Relaxed crystal structures

ZnPtO2 (P-6m2), relaxed in r2SCAN:
{"group": "P-6m2", "cell": {"a": 2.883, "c": 6.277}, "sites": [["Zn", "1a", 0, 0, 0], ["Pt", "1d", "1/3", "2/3", 0.5], ["O", "2h", "1/3", "2/3", 0.1935]]}

ZnPtO2 (R-3m), relaxed in r2SCAN:
{"group": "R-3m", "cell": {"a": 2.928, "c": 18.316}, "sites": [["Pt", "3a", 0, 0, 0], ["Zn", "3b", 0, 0, 0.5], ["O", "6c", 0, 0, 0.1056]]}

ZnPtO2 (Pm), relaxed in r2SCAN:
{"group": "Pm", "cell": {"a": 5.38, "b": 3.07, "c": 8.747, "beta": 89.91}, "sites": [["Pt", "1a", 0.01, 0, 0], ["Pt", "1b", 0.4767, 0.5, 0.0001], ["O", "1a", 0.0037, 0, 0.2277], ["O", "1b", 0.4837, 0.5, 0.2275], ["Pt", "1a", 0.3275, 0, 0.3436], ["Zn", "1b", 0.8287, 0.5, 0.3444], ["O", "1a", 0.6557, 0, 0.4612], ["O", "1b", 0.1736, 0.5, 0.4632], ["Zn", "1a", 0.6606, 0, 0.6809], ["Zn", "1b", 0.1651, 0.5, 0.6889], ["O", "1a", -0.0077, 0, 0.7647], ["O", "1b", 0.4959, 0.5, 0.7698]]}

ZnPtO2 (Pc), relaxed in r2SCAN:
{"group": "Pc", "cell": {"a": 8.752, "b": 6.192, "c": 5.33, "beta": 89.96}, "sites": [["Pt", "2a", 0, 0.8876, 0.015], ["Pt", "2a", -0.0007, 0.3599, 0.9824], ["O", "2a", 0.2281, 0.8797, 0.0056], ["O", "2a", 0.2265, 0.3631, 0.993], ["Pt", "2a", 0.3443, 0.8763, 0.3325], ["Zn", "2a", 0.343, 0.3861, 0.3299], ["O", "2a", 0.4625, 0.8763, 0.6611], ["O", "2a", 0.4617, 0.3638, 0.6641], ["Zn", "2a", 0.6871, 0.8724, 0.667], ["Zn", "2a", 0.6821, 0.3747, 0.6616], ["O", "2a", 0.7686, 0.877, 0.002], ["O", "2a", 0.7658, 0.3757, 0.9953]]}

ZnPtO2 (P3m1), relaxed in r2SCAN:
{"group": "P3m1", "cell": {"a": 3.146, "c": 115.677}, "sites": [["Pt", "1a", 0, 0, 0], ["Pt", "1b", "1/3", "2/3", 0.0169], ["Pt", "1c", "2/3", "1/3", 0.0336], ["Pt", "1a", 0, 0, 0.0511], ["Pt", "1b", "1/3", "2/3", 0.0684], ["Pt", "1c", "2/3", "1/3", 0.0854], ["Pt", "1a", 0, 0, 0.1026], ["Pt", "1b", "1/3", "2/3", 0.12], ["Pt", "1c", "2/3", "1/3", 0.137], ["Pt", "1a", 0, 0, 0.1537], ["O", "1a", 0, 0, 0.172], ["Zn", "1b", "1/3", "2/3", 0.1779], ["O", "1b", "1/3", "2/3", 0.1948], ["Zn", "1a", 0, 0, 0.201], ["O", "1a", 0, 0, 0.218], ["Zn", "1b", "1/3", "2/3", 0.2242], ["O", "1b", "1/3", "2/3", 0.2411], ["Zn", "1a", 0, 0, 0.2473], ["O", "1a", 0, 0, 0.2642], ["Zn", "1b", "1/3", "2/3", 0.2705], ["O", "1b", "1/3", "2/3", 0.2874], ["Zn", "1a", 0, 0, 0.2936], ["O", "1a", 0, 0, 0.3105], ["Zn", "1b", "1/3", "2/3", 0.3168], ["O", "1b", "1/3", "2/3", 0.3337], ["Zn", "1a", 0, 0, 0.3399], ["O", "1a", 0, 0, 0.3568], ["Zn", "1b", "1/3", "2/3", 0.363], ["O", "1b", "1/3", "2/3", 0.38], ["Zn", "1a", 0, 0, 0.3862], ["O", "1a", 0, 0, 0.4031], ["Zn", "1b", "1/3", "2/3", 0.4093], ["O", "1b", "1/3", "2/3", 0.4262], ["Zn", "1a", 0, 0, 0.4324], ["O", "1a", 0, 0, 0.4494], ["Zn", "1b", "1/3", "2/3", 0.4556], ["O", "1b", "1/3", "2/3", 0.4725], ["Zn", "1a", 0, 0, 0.4787], ["O", "1a", 0, 0, 0.4957], ["Zn", "1b", "1/3", "2/3", 0.5018], ["O", "1b", "1/3", "2/3", 0.5188], ["Zn", "1a", 0, 0, 0.5249], ["O", "1a", 0, 0, 0.5419], ["Zn", "1b", "1/3", "2/3", 0.548], ["O", "1b", "1/3", "2/3", 0.5651], ["Zn", "1a", 0, 0, 0.5711], ["O", "1a", 0, 0, 0.5882], ["Zn", "1b", "1/3", "2/3", 0.5942], ["O", "1b", "1/3", "2/3", 0.6114], ["Zn", "1a", 0, 0, 0.6172], ["O", "1a", 0, 0, 0.6345], ["Pt", "1b", "1/3", "2/3", 0.6433], ["O", "1c", "2/3", "1/3", 0.6512], ["O", "1a", 0, 0, 0.6716], ["Pt", "1b", "1/3", "2/3", 0.6796], ["O", "1c", "2/3", "1/3", 0.6875], ["O", "1a", 0, 0, 0.7081], ["Pt", "1b", "1/3", "2/3", 0.7161], ["O", "1c", "2/3", "1/3", 0.724], ["O", "1a", 0, 0, 0.7446], ["Pt", "1b", "1/3", "2/3", 0.7525], ["O", "1c", "2/3", "1/3", 0.7605], ["O", "1a", 0, 0, 0.781], ["Pt", "1b", "1/3", "2/3", 0.789], ["O", "1c", "2/3", "1/3", 0.7969], ["O", "1a", 0, 0, 0.8175], ["Pt", "1b", "1/3", "2/3", 0.8254], ["O", "1c", "2/3", "1/3", 0.8334], ["O", "1a", 0, 0, 0.8539], ["Pt", "1b", "1/3", "2/3", 0.8619], ["O", "1c", "2/3", "1/3", 0.8698], ["O", "1a", 0, 0, 0.8904], ["Pt", "1b", "1/3", "2/3", 0.8983], ["O", "1c", "2/3", "1/3", 0.9063], ["O", "1a", 0, 0, 0.9268], ["Pt", "1b", "1/3", "2/3", 0.9348], ["O", "1c", "2/3", "1/3", 0.9428], ["O", "1b", "1/3", "2/3", 0.9645], ["Pt", "1c", "2/3", "1/3", 0.9724], ["O", "1a", 0, 0, 0.9811]]}

ZnPtO2 (Pmna), relaxed in r2SCAN:
{"group": "Pmna", "cell": {"a": 5.325, "b": 4.257, "c": 4.33}, "sites": [["Zn", "2a", 0, 0, 0], ["Pt", "2c", 0.5, 0.5, 0], ["O", "4g", 0.25, 0.2486, 0.25]]}

ZnPtO2 (Pmn21), relaxed in r2SCAN:
{"group": "Pmn2_1", "cell": {"a": 5.303, "b": 4.273, "c": 4.322}, "sites": [["Zn", "2a", 0, 0.0534, 0], ["Pt", "2a", 0, 0.4894, 0.437], ["O", "4b", 0.2497, 0.2476, 0.6975]]}

ZnPtO2 (P41212), relaxed in r2SCAN:
{"group": "P4_12_12", "cell": {"a": 4.296, "c": 10.604}, "sites": [["Zn", "4a", 0.3043, 0.3043, 0], ["Pt", "4a", 0.7404, 0.7404, 0], ["O", "8b", 0.4971, 0.0014, 0.1245]]}

ZnPtO2 (P42/mmc), relaxed in r2SCAN:
{"group": "P4_2/mmc", "cell": {"a": 6.17, "c": 5.236}, "sites": [["Pt", "4j", 0.2517, 0, 0], ["Zn", "4m", 0.2375, 0.5, 0], ["O", "8n", 0.2532, 0.2532, 0.25]]}

ZnPtO2 (P42/m), relaxed in r2SCAN:
{"group": "P4_2/m", "cell": {"a": 6.076, "c": 5.357}, "sites": [["Pt", "4j", 0.2525, 0.9926, 0], ["Zn", "4j", 0.2618, 0.5317, 0], ["O", "2e", 0, 0, 0.25], ["O", "2f", 0.5, 0.5, 0.25], ["O", "4i", 0, 0.5, 0.2496]]}

ZnPtO2 (Pbcm), relaxed in r2SCAN:
{"group": "Pbcm", "cell": {"a": 4.216, "b": 6.824, "c": 6.643}, "sites": [["Zn", "4d", 0.4697, 0.1873, 0.25], ["Pt", "4a", 0, 0, 0], ["O", "4c", 0.7405, 0.25, 0], ["O", "4d", 0.253, 0.44, 0.25]]}
